Relaxed structures from a DFT study of these cases:
- a single Ru adatom on bare β-Si3N4(0001)
- a 2-atom Ru cluster on bare β-Si3N4(0001)
- a 3-atom Ru cluster on bare β-Si3N4(0001)
- a 4-atom Ru cluster on bare β-Si3N4(0001)
- a 5-atom Ru cluster on bare β-Si3N4(0001)
- a 6-atom Ru cluster on bare β-Si3N4(0001)

They can include metastable forms and reference structures, such as a clean host or a free molecule. Learned potentials proposed many of the starting structures, and made any amorphous part.

A slab (H18N60Ru4Si45), relaxed in r2SCAN+rVV10 with the first 60 atoms held:
127
Lattice="13.1581 0 0 -6.5791 11.3953 0 0 0 25.8" pbc="T T F"
H 10.907 0.976 2
H 6.859 1.36 2
H 1.971 1.461 2
H 4.328 4.775 2
H 0.28 5.159 2
H 8.55 5.26 2
H -2.251 8.573 2
H 6.859 8.957 2
H 1.971 9.058 2
H 4.547 1.866 2.36
H -0.658 2.726 2.36
H 9.269 3.005 2.36
H -2.032 5.664 2.36
H 5.922 6.525 2.36
H 2.69 6.803 2.36
H 4.547 9.463 2.36
H -0.657 10.323 2.36
H -3.889 10.601 2.36
N 8.772 0 3.197
Si 10.487 0.212 3.197
Si 7.731 1.379 3.197
Si 1.52 2.207 3.197
N -0.204 2.392 3.197
N 4.609 2.426 3.197
N 8.752 2.779 3.197
N 2.193 3.798 3.197
Si 3.908 4.011 3.197
Si 1.152 5.177 3.197
Si 8.099 6.006 3.197
N -1.97 6.225 3.197
N 6.376 6.19 3.197
N 2.173 6.577 3.197
N -4.386 7.597 3.197
Si -2.672 7.809 3.197
Si 7.731 8.975 3.197
Si 1.52 9.804 3.197
N -0.204 9.989 3.197
N 4.609 10.023 3.197
N -4.406 10.375 3.197
N 4.386 0 4.649
N 10.985 1.02 4.649
N 1.97 1.372 4.649
N 6.782 1.406 4.649
Si 5.059 1.591 4.649
Si -1.152 2.42 4.649
Si 9.251 3.586 4.649
N -2.193 3.798 4.649
N 4.406 4.818 4.649
N 0.203 5.205 4.649
N 8.549 5.171 4.649
Si -1.52 5.39 4.649
Si 5.427 6.218 4.649
Si 2.672 7.384 4.649
N 4.386 7.597 4.649
N -2.173 8.617 4.649
N 1.97 8.969 4.649
N 6.782 9.003 4.649
Si 5.059 9.188 4.649
Si -1.152 10.017 4.649
Si -3.908 11.183 4.649
N 8.764 0.01 6.123
Si 10.495 0.193 6.097
Si 7.746 1.414 6.077
Si 1.497 2.209 6.096
N -0.222 2.396 6.1
N 4.663 2.414 6.123
N 8.736 2.832 6.122
N 2.205 3.8 6.123
Si 3.93 3.98 6.078
Si 1.165 5.193 6.073
Si 8.06 6.001 6.077
N -1.925 6.225 6.11
N 6.337 6.15 6.123
N 2.151 6.615 6.11
N 8.767 7.585 6.123
Si -2.664 7.79 6.072
Si 7.744 8.993 6.095
Si 1.5 9.808 6.072
N -0.225 9.949 6.11
N 4.615 10.006 6.099
N -4.393 10.388 6.098
N 10.962 1.003 7.536
N 1.964 1.397 7.533
N 0.223 5.1 7.543
N -2.274 8.652 7.542
N 2.051 9.039 7.543
N 6.809 8.994 7.535
N 4.41 0.001 7.585
N 6.838 1.362 7.57
Si 5.101 1.578 7.645
Si -1.196 2.425 7.557
Si 9.24 3.628 7.645
N -2.206 3.818 7.587
N 4.34 4.791 7.571
N 8.559 5.241 7.57
Si -1.503 5.4 7.633
Si 5.395 6.189 7.646
Si 2.654 7.394 7.633
N 4.375 7.578 7.588
Si 5.078 9.149 7.554
Si -1.151 9.996 7.632
Si -3.881 11.216 7.553
Si 8.016 1.44 8.798
Si 3.816 3.733 8.799
Si 1.388 5.197 8.772
Si 7.904 6.222 8.799
Si -2.772 7.595 8.772
Si 1.383 10 8.771
N -0.253 2.393 9.011
N -1.973 6.223 9.021
N 2.177 6.574 9.021
N -0.204 9.993 9.021
N 4.633 9.983 9.008
N -4.373 10.411 9.005
Si 10.65 0.226 9.088
Si 1.443 2.059 9.081
N 4.596 2.348 9.064
N 8.82 2.809 9.062
N 6.315 6.238 9.065
Si 7.645 9.112 9.084
N 8.837 0.001 9.26
N 2.159 3.74 9.26
N -4.418 7.652 9.261
Ru 2.156 0.345 10.437
Ru 5.802 9.369 10.438
Ru 11.807 1.671 10.454
Ru -6.559 11.365 11.065

A slab (H18N60Ru4Si45, net moment 4 μB), relaxed in r2SCAN+rVV10 with the first 60 atoms held:
127
Lattice="13.1581 0 0 -6.5791 11.3953 0 0 0 25.8" pbc="T T F"
H 10.907 0.976 2
H 6.859 1.36 2
H 1.971 1.461 2
H 4.328 4.775 2
H 0.28 5.159 2
H 8.55 5.26 2
H -2.251 8.573 2
H 6.859 8.957 2
H 1.971 9.058 2
H 4.547 1.866 2.36
H -0.658 2.726 2.36
H 9.269 3.005 2.36
H -2.032 5.664 2.36
H 5.922 6.525 2.36
H 2.69 6.803 2.36
H 4.547 9.463 2.36
H -0.657 10.323 2.36
H -3.889 10.601 2.36
N 8.772 0 3.197
Si 10.487 0.212 3.197
Si 7.731 1.379 3.197
Si 1.52 2.207 3.197
N -0.204 2.392 3.197
N 4.609 2.426 3.197
N 8.752 2.779 3.197
N 2.193 3.798 3.197
Si 3.908 4.011 3.197
Si 1.152 5.177 3.197
Si 8.099 6.006 3.197
N -1.97 6.225 3.197
N 6.376 6.19 3.197
N 2.173 6.577 3.197
N -4.386 7.597 3.197
Si -2.672 7.809 3.197
Si 7.731 8.975 3.197
Si 1.52 9.804 3.197
N -0.204 9.989 3.197
N 4.609 10.023 3.197
N -4.406 10.375 3.197
N 4.386 0 4.649
N 10.985 1.02 4.649
N 1.97 1.372 4.649
N 6.782 1.406 4.649
Si 5.059 1.591 4.649
Si -1.152 2.42 4.649
Si 9.251 3.586 4.649
N -2.193 3.798 4.649
N 4.406 4.818 4.649
N 0.203 5.205 4.649
N 8.549 5.171 4.649
Si -1.52 5.39 4.649
Si 5.427 6.218 4.649
Si 2.672 7.384 4.649
N 4.386 7.597 4.649
N -2.173 8.617 4.649
N 1.97 8.969 4.649
N 6.782 9.003 4.649
Si 5.059 9.188 4.649
Si -1.152 10.017 4.649
Si -3.908 11.183 4.649
N 8.769 0.008 6.123
Si 10.496 0.197 6.1
Si 7.745 1.409 6.077
Si 1.502 2.21 6.101
N -0.221 2.393 6.098
N 4.667 2.41 6.124
N 8.733 2.828 6.117
N 2.209 3.8 6.122
Si 3.935 3.977 6.08
Si 1.166 5.188 6.071
Si 8.059 6.004 6.076
N -1.92 6.23 6.11
N 6.336 6.15 6.122
N 2.144 6.615 6.107
N 8.771 7.587 6.123
Si -2.661 7.793 6.074
Si 7.75 8.996 6.088
Si 1.499 9.807 6.074
N -0.226 9.95 6.111
N 4.613 10.008 6.094
N -4.398 10.399 6.109
N 10.981 0.993 7.548
Si -1.208 2.442 7.544
N 0.226 5.093 7.542
N -2.269 8.651 7.55
N 2.056 9.036 7.542
N 6.79 8.957 7.512
Si 5.064 9.128 7.525
N 6.845 1.34 7.569
N 1.981 1.417 7.55
Si 9.231 3.624 7.639
N 10.938 3.826 7.556
N 4.338 4.798 7.572
N 8.544 5.235 7.57
Si -1.499 5.395 7.627
Si 5.39 6.189 7.64
Si 2.64 7.386 7.631
N 4.361 7.567 7.58
Si -1.148 10.002 7.64
Si -3.887 11.224 7.585
N -2.176 11.393 7.607
Si 5.108 1.579 7.656
Si 8.023 1.431 8.8
Si 3.834 3.728 8.804
Si 1.392 5.18 8.776
Si 7.906 6.211 8.803
Si -2.751 7.583 8.772
Si 1.396 10.001 8.773
N -0.267 2.5 8.991
N -1.963 6.208 9.022
N 2.171 6.565 9.019
Si 7.664 9.055 9.026
N -0.189 9.991 9.019
N 4.639 9.958 8.99
N -4.491 10.433 8.987
Si 10.674 0.21 9.105
Si 1.413 2.081 9.079
N 4.656 2.378 9.061
N 8.821 2.804 9.052
N 6.315 6.291 9.063
N 2.177 3.73 9.278
N -4.401 7.636 9.257
N 2.281 11.392 9.264
Ru 0.862 0.023 10.248
Ru 12.007 1.521 10.449
Ru 5.744 9.252 10.393
Ru 5.772 11.112 11.89

A slab (H18N60Ru4Si45), relaxed in PBEsol with the first 60 atoms held:
127
Lattice="13.1581 0 0 -6.5791 11.3953 0 0 0 25.8" pbc="T T F"
H 10.907 0.976 2
H 6.859 1.36 2
H 1.971 1.461 2
H 4.328 4.775 2
H 0.28 5.159 2
H 8.55 5.26 2
H -2.251 8.573 2
H 6.859 8.957 2
H 1.971 9.058 2
H 4.547 1.866 2.36
H -0.658 2.726 2.36
H 9.269 3.005 2.36
H -2.032 5.664 2.36
H 5.922 6.525 2.36
H 2.69 6.803 2.36
H 4.547 9.463 2.36
H -0.657 10.323 2.36
H -3.889 10.601 2.36
N 8.772 0 3.197
Si 10.487 0.212 3.197
Si 7.731 1.379 3.197
Si 1.52 2.207 3.197
N -0.204 2.392 3.197
N 4.609 2.426 3.197
N 8.752 2.779 3.197
N 2.193 3.798 3.197
Si 3.908 4.011 3.197
Si 1.152 5.177 3.197
Si 8.099 6.006 3.197
N -1.97 6.225 3.197
N 6.376 6.19 3.197
N 2.173 6.577 3.197
N -4.386 7.597 3.197
Si -2.672 7.809 3.197
Si 7.731 8.975 3.197
Si 1.52 9.804 3.197
N -0.204 9.989 3.197
N 4.609 10.023 3.197
N -4.406 10.375 3.197
N 4.386 0 4.649
N 10.985 1.02 4.649
N 1.97 1.372 4.649
N 6.782 1.406 4.649
Si 5.059 1.591 4.649
Si -1.152 2.42 4.649
Si 9.251 3.586 4.649
N -2.193 3.798 4.649
N 4.406 4.818 4.649
N 0.203 5.205 4.649
N 8.549 5.171 4.649
Si -1.52 5.39 4.649
Si 5.427 6.218 4.649
Si 2.672 7.384 4.649
N 4.386 7.597 4.649
N -2.173 8.617 4.649
N 1.97 8.969 4.649
N 6.782 9.003 4.649
Si 5.059 9.188 4.649
Si -1.152 10.017 4.649
Si -3.908 11.183 4.649
N 8.764 0.011 6.138
Si 10.496 0.197 6.104
Si 7.741 1.413 6.086
Si 1.501 2.207 6.103
N -0.221 2.397 6.105
N 4.665 2.415 6.129
N 8.734 2.833 6.129
N 2.206 3.8 6.138
Si 3.932 3.984 6.086
Si 1.16 5.19 6.081
Si 8.063 5.998 6.086
N 6.337 6.148 6.13
N -1.925 6.228 6.115
N 2.148 6.614 6.115
N 8.767 7.585 6.138
Si -2.665 7.796 6.08
Si 7.74 8.992 6.103
Si 1.504 9.805 6.081
N -0.223 9.948 6.115
N 4.614 10.007 6.105
N -4.394 10.387 6.104
N 10.966 1.005 7.548
N 1.966 1.395 7.547
N 6.805 8.995 7.547
N 4.411 0.001 7.594
N 6.834 1.364 7.583
Si -1.19 2.429 7.568
N -2.207 3.82 7.595
N 4.343 4.794 7.584
N 0.213 5.093 7.551
N 8.56 5.237 7.583
Si -1.514 5.407 7.642
Si 2.653 7.381 7.643
N 4.374 7.575 7.596
N -2.276 8.664 7.551
N 2.062 9.034 7.552
Si 5.071 9.151 7.567
Si -1.14 10.002 7.642
Si -3.881 11.21 7.567
Si 5.094 1.584 7.658
Si 9.239 3.619 7.658
Si 5.404 6.192 7.658
Si 8.023 1.432 8.81
Si 3.807 3.731 8.81
Si 1.387 5.187 8.781
Si 7.906 6.232 8.81
Si -2.781 7.601 8.781
Si 1.393 10.004 8.781
N -0.251 2.403 9.035
N -1.983 6.222 9.044
N 2.183 6.567 9.044
N -0.201 10.002 9.044
N 4.623 9.978 9.034
N -4.37 10.409 9.033
Si 10.659 0.237 9.11
Si 1.452 2.045 9.108
N 4.586 2.339 9.092
N 8.837 2.804 9.092
N 6.311 6.252 9.093
Si 7.626 9.114 9.108
N 2.152 3.732 9.295
N -4.423 7.664 9.295
N 2.27 11.394 9.295
Ru 2.151 0.328 10.456
Ru 11.807 1.691 10.462
Ru 5.788 9.374 10.456
Ru -6.572 11.388 11.001

A slab (H18N60Ru4Si45), relaxed in rev-vdW-DF2 with the first 60 atoms held:
127
Lattice="13.1581 0 0 -6.5791 11.3953 0 0 0 25.8" pbc="T T F"
H 10.907 0.976 2
H 6.859 1.36 2
H 1.971 1.461 2
H 4.328 4.775 2
H 0.28 5.159 2
H 8.55 5.26 2
H -2.251 8.573 2
H 6.859 8.957 2
H 1.971 9.058 2
H 4.547 1.866 2.36
H -0.658 2.726 2.36
H 9.269 3.005 2.36
H -2.032 5.664 2.36
H 5.922 6.525 2.36
H 2.69 6.803 2.36
H 4.547 9.463 2.36
H -0.657 10.323 2.36
H -3.889 10.601 2.36
N 8.772 0 3.197
Si 10.487 0.212 3.197
Si 7.731 1.379 3.197
Si 1.52 2.207 3.197
N -0.204 2.392 3.197
N 4.609 2.426 3.197
N 8.752 2.779 3.197
N 2.193 3.798 3.197
Si 3.908 4.011 3.197
Si 1.152 5.177 3.197
Si 8.099 6.006 3.197
N -1.97 6.225 3.197
N 6.376 6.19 3.197
N 2.173 6.577 3.197
N -4.386 7.597 3.197
Si -2.672 7.809 3.197
Si 7.731 8.975 3.197
Si 1.52 9.804 3.197
N -0.204 9.989 3.197
N 4.609 10.023 3.197
N -4.406 10.375 3.197
N 4.386 0 4.649
N 10.985 1.02 4.649
N 1.97 1.372 4.649
N 6.782 1.406 4.649
Si 5.059 1.591 4.649
Si -1.152 2.42 4.649
Si 9.251 3.586 4.649
N -2.193 3.798 4.649
N 4.406 4.818 4.649
N 0.203 5.205 4.649
N 8.549 5.171 4.649
Si -1.52 5.39 4.649
Si 5.427 6.218 4.649
Si 2.672 7.384 4.649
N 4.386 7.597 4.649
N -2.173 8.617 4.649
N 1.97 8.969 4.649
N 6.782 9.003 4.649
Si 5.059 9.188 4.649
Si -1.152 10.017 4.649
Si -3.908 11.183 4.649
N 8.765 0.011 6.138
Si 10.499 0.198 6.111
Si 7.741 1.414 6.092
Si 1.5 2.204 6.11
N -0.223 2.394 6.111
N 4.665 2.413 6.135
N 8.736 2.833 6.134
N 2.205 3.799 6.138
Si 3.932 3.984 6.092
Si 1.161 5.191 6.086
Si 8.063 5.998 6.092
N 6.336 6.149 6.135
N -1.924 6.226 6.122
N 2.15 6.617 6.123
N 8.766 7.586 6.138
Si -2.664 7.794 6.086
Si 7.738 8.993 6.11
Si 1.503 9.806 6.086
N -0.226 9.948 6.122
N 4.617 10.006 6.111
N -4.395 10.39 6.111
N 4.409 0.001 7.604
N 10.965 1.001 7.563
N 1.962 1.398 7.561
N 6.835 1.365 7.593
Si -1.187 2.424 7.581
N -2.205 3.818 7.605
N 4.343 4.792 7.593
N 0.221 5.097 7.564
N 8.558 5.238 7.593
N 4.375 7.578 7.606
N -2.276 8.655 7.564
N 2.055 9.039 7.565
N 6.809 8.996 7.562
Si 5.074 9.156 7.58
Si -3.886 11.21 7.579
Si 5.096 1.583 7.667
Si 9.238 3.622 7.667
Si -1.506 5.404 7.654
Si 5.402 6.19 7.667
Si 2.651 7.389 7.654
Si -1.146 9.997 7.653
Si 8.002 1.44 8.845
Si 3.824 3.745 8.845
Si 1.376 5.199 8.817
Si 7.91 6.21 8.845
Si -2.764 7.605 8.816
Si 1.388 9.988 8.816
Si 10.652 0.235 9.129
Si 1.453 2.053 9.126
N 4.593 2.341 9.107
N -0.252 2.404 9.054
N 8.832 2.808 9.106
N -1.973 6.216 9.062
N 6.31 6.245 9.107
N 2.183 6.578 9.063
Si 7.632 9.109 9.127
N -0.21 9.997 9.063
N 4.623 9.977 9.053
N -4.368 10.408 9.051
N 8.836 0 9.31
N 2.159 3.742 9.31
N -4.418 7.652 9.31
Ru 2.165 0.338 10.492
Ru 11.794 1.696 10.5
Ru 5.791 9.358 10.494
Ru -6.57 11.386 11.075

A slab (H18N60Ru4Si45, net moment 4 μB), relaxed in PBEsol with the first 60 atoms held:
127
Lattice="13.1581 0 0 -6.5791 11.3953 0 0 0 25.8" pbc="T T F"
H 10.907 0.976 2
H 6.859 1.36 2
H 1.971 1.461 2
H 4.328 4.775 2
H 0.28 5.159 2
H 8.55 5.26 2
H -2.251 8.573 2
H 6.859 8.957 2
H 1.971 9.058 2
H 4.547 1.866 2.36
H -0.658 2.726 2.36
H 9.269 3.005 2.36
H -2.032 5.664 2.36
H 5.922 6.525 2.36
H 2.69 6.803 2.36
H 4.547 9.463 2.36
H -0.657 10.323 2.36
H -3.889 10.601 2.36
N 8.772 0 3.197
Si 10.487 0.212 3.197
Si 7.731 1.379 3.197
Si 1.52 2.207 3.197
N -0.204 2.392 3.197
N 4.609 2.426 3.197
N 8.752 2.779 3.197
N 2.193 3.798 3.197
Si 3.908 4.011 3.197
Si 1.152 5.177 3.197
Si 8.099 6.006 3.197
N -1.97 6.225 3.197
N 6.376 6.19 3.197
N 2.173 6.577 3.197
N -4.386 7.597 3.197
Si -2.672 7.809 3.197
Si 7.731 8.975 3.197
Si 1.52 9.804 3.197
N -0.204 9.989 3.197
N 4.609 10.023 3.197
N -4.406 10.375 3.197
N 4.386 0 4.649
N 10.985 1.02 4.649
N 1.97 1.372 4.649
N 6.782 1.406 4.649
Si 5.059 1.591 4.649
Si -1.152 2.42 4.649
Si 9.251 3.586 4.649
N -2.193 3.798 4.649
N 4.406 4.818 4.649
N 0.203 5.205 4.649
N 8.549 5.171 4.649
Si -1.52 5.39 4.649
Si 5.427 6.218 4.649
Si 2.672 7.384 4.649
N 4.386 7.597 4.649
N -2.173 8.617 4.649
N 1.97 8.969 4.649
N 6.782 9.003 4.649
Si 5.059 9.188 4.649
Si -1.152 10.017 4.649
Si -3.908 11.183 4.649
N 8.768 0.009 6.137
Si 10.496 0.202 6.107
Si 7.74 1.408 6.085
Si 1.507 2.208 6.108
N -0.219 2.391 6.106
N 4.67 2.413 6.131
N 8.732 2.829 6.125
N 2.21 3.802 6.136
Si 3.938 3.983 6.089
Si 1.161 5.186 6.079
Si 8.062 6 6.085
N 6.337 6.149 6.128
N -1.921 6.231 6.116
N 2.139 6.615 6.112
N 8.77 7.587 6.14
Si -2.661 7.798 6.083
Si 7.743 8.995 6.098
Si 1.504 9.805 6.081
N -0.224 9.95 6.116
N 4.609 10.009 6.099
N -4.398 10.397 6.114
N 2.065 9.032 7.55
N 6.782 8.958 7.526
Si 5.051 9.129 7.538
N 4.408 -0.001 7.616
N 10.981 0.994 7.563
N 6.84 1.34 7.58
N 1.994 1.419 7.557
Si -1.198 2.44 7.562
N 10.94 3.823 7.57
N 4.343 4.802 7.585
N 0.217 5.077 7.552
N 8.547 5.232 7.585
Si -1.508 5.399 7.638
Si 2.636 7.373 7.641
N 4.357 7.563 7.586
N -2.271 8.664 7.557
Si -1.136 10.007 7.649
Si -3.882 11.219 7.591
Si 5.102 1.586 7.667
Si 9.231 3.614 7.653
Si 5.4 6.195 7.651
Si 8.024 1.425 8.811
Si 3.828 3.726 8.816
Si 1.393 5.168 8.785
Si 7.913 6.226 8.815
Si -2.756 7.588 8.78
Si 1.401 10.002 8.783
N -0.264 2.481 9.031
N -1.971 6.205 9.046
N 2.172 6.56 9.043
N 4.613 9.947 9.014
N -0.191 9.996 9.046
N -4.495 10.444 9.006
Si 10.671 0.214 9.124
Si 1.431 2.061 9.102
N 4.652 2.371 9.089
N 8.83 2.801 9.081
N 6.315 6.314 9.087
Si 7.647 9.062 9.052
N 2.173 3.722 9.313
N -4.401 7.653 9.291
N 2.284 11.39 9.298
Ru 0.844 0.015 10.23
Ru 5.733 9.287 10.411
Ru 12.014 1.502 10.475
Ru 5.778 11.126 11.891

A slab (H18N60Ru4Si45, net moment 4 μB), relaxed in rev-vdW-DF2 with the first 60 atoms held:
127
Lattice="13.1581 0 0 -6.5791 11.3953 0 0 0 25.8" pbc="T T F"
H 10.907 0.976 2
H 6.859 1.36 2
H 1.971 1.461 2
H 4.328 4.775 2
H 0.28 5.159 2
H 8.55 5.26 2
H -2.251 8.573 2
H 6.859 8.957 2
H 1.971 9.058 2
H 4.547 1.866 2.36
H -0.658 2.726 2.36
H 9.269 3.005 2.36
H -2.032 5.664 2.36
H 5.922 6.525 2.36
H 2.69 6.803 2.36
H 4.547 9.463 2.36
H -0.657 10.323 2.36
H -3.889 10.601 2.36
N 8.772 0 3.197
Si 10.487 0.212 3.197
Si 7.731 1.379 3.197
Si 1.52 2.207 3.197
N -0.204 2.392 3.197
N 4.609 2.426 3.197
N 8.752 2.779 3.197
N 2.193 3.798 3.197
Si 3.908 4.011 3.197
Si 1.152 5.177 3.197
Si 8.099 6.006 3.197
N -1.97 6.225 3.197
N 6.376 6.19 3.197
N 2.173 6.577 3.197
N -4.386 7.597 3.197
Si -2.672 7.809 3.197
Si 7.731 8.975 3.197
Si 1.52 9.804 3.197
N -0.204 9.989 3.197
N 4.609 10.023 3.197
N -4.406 10.375 3.197
N 4.386 0 4.649
N 10.985 1.02 4.649
N 1.97 1.372 4.649
N 6.782 1.406 4.649
Si 5.059 1.591 4.649
Si -1.152 2.42 4.649
Si 9.251 3.586 4.649
N -2.193 3.798 4.649
N 4.406 4.818 4.649
N 0.203 5.205 4.649
N 8.549 5.171 4.649
Si -1.52 5.39 4.649
Si 5.427 6.218 4.649
Si 2.672 7.384 4.649
N 4.386 7.597 4.649
N -2.173 8.617 4.649
N 1.97 8.969 4.649
N 6.782 9.003 4.649
Si 5.059 9.188 4.649
Si -1.152 10.017 4.649
Si -3.908 11.183 4.649
N 8.769 0.01 6.137
Si 10.499 0.202 6.113
Si 7.74 1.41 6.092
Si 1.506 2.205 6.114
N -0.221 2.391 6.111
N 4.67 2.41 6.136
N 8.734 2.83 6.13
N 2.21 3.8 6.136
Si 3.938 3.982 6.095
Si 1.162 5.187 6.085
Si 8.061 6 6.091
N 6.336 6.15 6.133
N -1.92 6.228 6.123
N 2.142 6.617 6.119
N 8.769 7.587 6.139
Si -2.661 7.796 6.088
Si 7.742 8.997 6.104
Si 1.502 9.805 6.087
N -0.227 9.95 6.123
N 4.613 10.008 6.105
N -4.399 10.4 6.12
N 6.787 8.96 7.541
N 10.983 0.989 7.575
N 6.842 1.343 7.591
N 1.986 1.419 7.573
Si -1.197 2.436 7.573
N 10.942 3.822 7.578
N 4.341 4.8 7.594
N 0.224 5.083 7.565
N 8.545 5.233 7.594
Si -1.502 5.398 7.649
N 4.359 7.566 7.596
N -2.272 8.655 7.571
N 2.058 9.037 7.563
Si 5.056 9.134 7.551
Si -3.889 11.219 7.604
N -2.174 11.394 7.625
Si 5.104 1.586 7.678
Si 9.231 3.617 7.662
Si 5.397 6.192 7.66
Si 2.635 7.382 7.652
Si -1.142 10.002 7.661
Si 8.006 1.432 8.846
Si 1.381 5.184 8.821
Si -2.743 7.592 8.816
Si 1.397 9.987 8.819
Si 3.841 3.74 8.85
Si 7.915 6.203 8.85
N -0.268 2.477 9.048
N 4.62 9.949 9.033
N -4.492 10.438 9.026
Si 10.669 0.214 9.141
Si 1.431 2.07 9.123
N 4.652 2.37 9.104
N 8.829 2.805 9.095
N -1.964 6.2 9.063
N 6.312 6.306 9.102
N 2.173 6.573 9.062
Si 7.649 9.057 9.073
N -0.199 9.992 9.064
N 2.177 3.734 9.327
N -4.399 7.641 9.306
N 2.275 11.391 9.312
Ru 0.86 0.025 10.277
Ru 11.999 1.51 10.519
Ru 5.729 9.266 10.454
Ru 5.777 11.12 11.951

A slab (H18N60Ru5Si45, net moment 6 μB), relaxed in r2SCAN+rVV10 with the first 60 atoms held:
128
Lattice="13.1581 0 0 -6.5791 11.3953 0 0 0 25.8" pbc="T T F"
H 10.907 0.976 2
H 6.859 1.36 2
H 1.971 1.461 2
H 4.328 4.775 2
H 0.28 5.159 2
H 8.55 5.26 2
H -2.251 8.573 2
H 6.859 8.957 2
H 1.971 9.058 2
H 4.547 1.866 2.36
H -0.658 2.726 2.36
H 9.269 3.005 2.36
H -2.032 5.664 2.36
H 5.922 6.525 2.36
H 2.69 6.803 2.36
H 4.547 9.463 2.36
H -0.657 10.323 2.36
H -3.889 10.601 2.36
N 8.772 0 3.197
Si 10.487 0.212 3.197
Si 7.731 1.379 3.197
Si 1.52 2.207 3.197
N -0.204 2.392 3.197
N 4.609 2.426 3.197
N 8.752 2.779 3.197
N 2.193 3.798 3.197
Si 3.908 4.011 3.197
Si 1.152 5.177 3.197
Si 8.099 6.006 3.197
N -1.97 6.225 3.197
N 6.376 6.19 3.197
N 2.173 6.577 3.197
N -4.386 7.597 3.197
Si -2.672 7.809 3.197
Si 7.731 8.975 3.197
Si 1.52 9.804 3.197
N -0.204 9.989 3.197
N 4.609 10.023 3.197
N -4.406 10.375 3.197
N 4.386 0 4.649
N 10.985 1.02 4.649
N 1.97 1.372 4.649
N 6.782 1.406 4.649
Si 5.059 1.591 4.649
Si -1.152 2.42 4.649
Si 9.251 3.586 4.649
N -2.193 3.798 4.649
N 4.406 4.818 4.649
N 0.203 5.205 4.649
N 8.549 5.171 4.649
Si -1.52 5.39 4.649
Si 5.427 6.218 4.649
Si 2.672 7.384 4.649
N 4.386 7.597 4.649
N -2.173 8.617 4.649
N 1.97 8.969 4.649
N 6.782 9.003 4.649
Si 5.059 9.188 4.649
Si -1.152 10.017 4.649
Si -3.908 11.183 4.649
N 8.764 0.022 6.134
Si 10.503 0.201 6.112
Si 7.744 1.422 6.082
Si 1.494 2.2 6.101
N -0.22 2.393 6.103
N 4.659 2.408 6.131
N 8.742 2.828 6.12
N 2.202 3.795 6.118
Si 3.919 3.976 6.065
Si 1.161 5.19 6.07
Si 8.071 6.002 6.076
N 6.347 6.149 6.111
N -1.932 6.223 6.107
N 2.145 6.614 6.109
N 8.775 7.587 6.123
Si -2.659 7.791 6.076
Si 7.74 8.982 6.095
Si 1.502 9.819 6.072
N -0.229 9.959 6.116
N 4.61 10.006 6.098
N -4.396 10.384 6.087
N 1.997 1.395 7.532
N 4.367 4.787 7.543
N 0.211 5.122 7.532
N 6.772 8.914 7.511
N 2.066 9.056 7.534
Si 5.057 9.118 7.542
Si -3.891 11.193 7.547
N 10.978 1.007 7.556
N 6.828 1.378 7.588
Si 5.098 1.571 7.633
Si -1.168 2.419 7.586
Si 9.255 3.619 7.644
N -2.188 3.807 7.598
N 8.58 5.229 7.552
Si -1.514 5.398 7.631
Si 5.412 6.192 7.627
Si 2.645 7.408 7.626
N 4.362 7.552 7.568
N -2.262 8.644 7.555
Si -1.135 9.983 7.653
N -2.172 11.392 7.656
Si 8.045 1.444 8.803
Si 3.789 3.831 8.79
Si 1.352 5.273 8.764
Si 7.9 6.147 8.807
Si -2.796 7.578 8.773
Si 1.427 10.02 8.779
N -4.413 10.272 8.878
N -0.184 2.352 9.009
N -1.972 6.221 9.02
N 6.311 6.168 9.048
N 2.148 6.639 9.032
Si 7.606 9.007 9.047
N 4.624 9.943 8.99
N -0.164 10.017 9.024
Si 10.728 0.21 9.11
Si 1.534 2.091 9.096
N 4.53 2.386 9.077
N 8.785 2.842 9.057
N 2.15 3.834 9.207
N 8.881 0.019 9.274
N 8.714 7.584 9.267
Ru -5.281 11.206 10.367
Ru -0.632 1.104 10.478
Ru 3.314 1.313 10.469
Ru 5.855 9.79 10.479
Ru 1.679 1.615 12
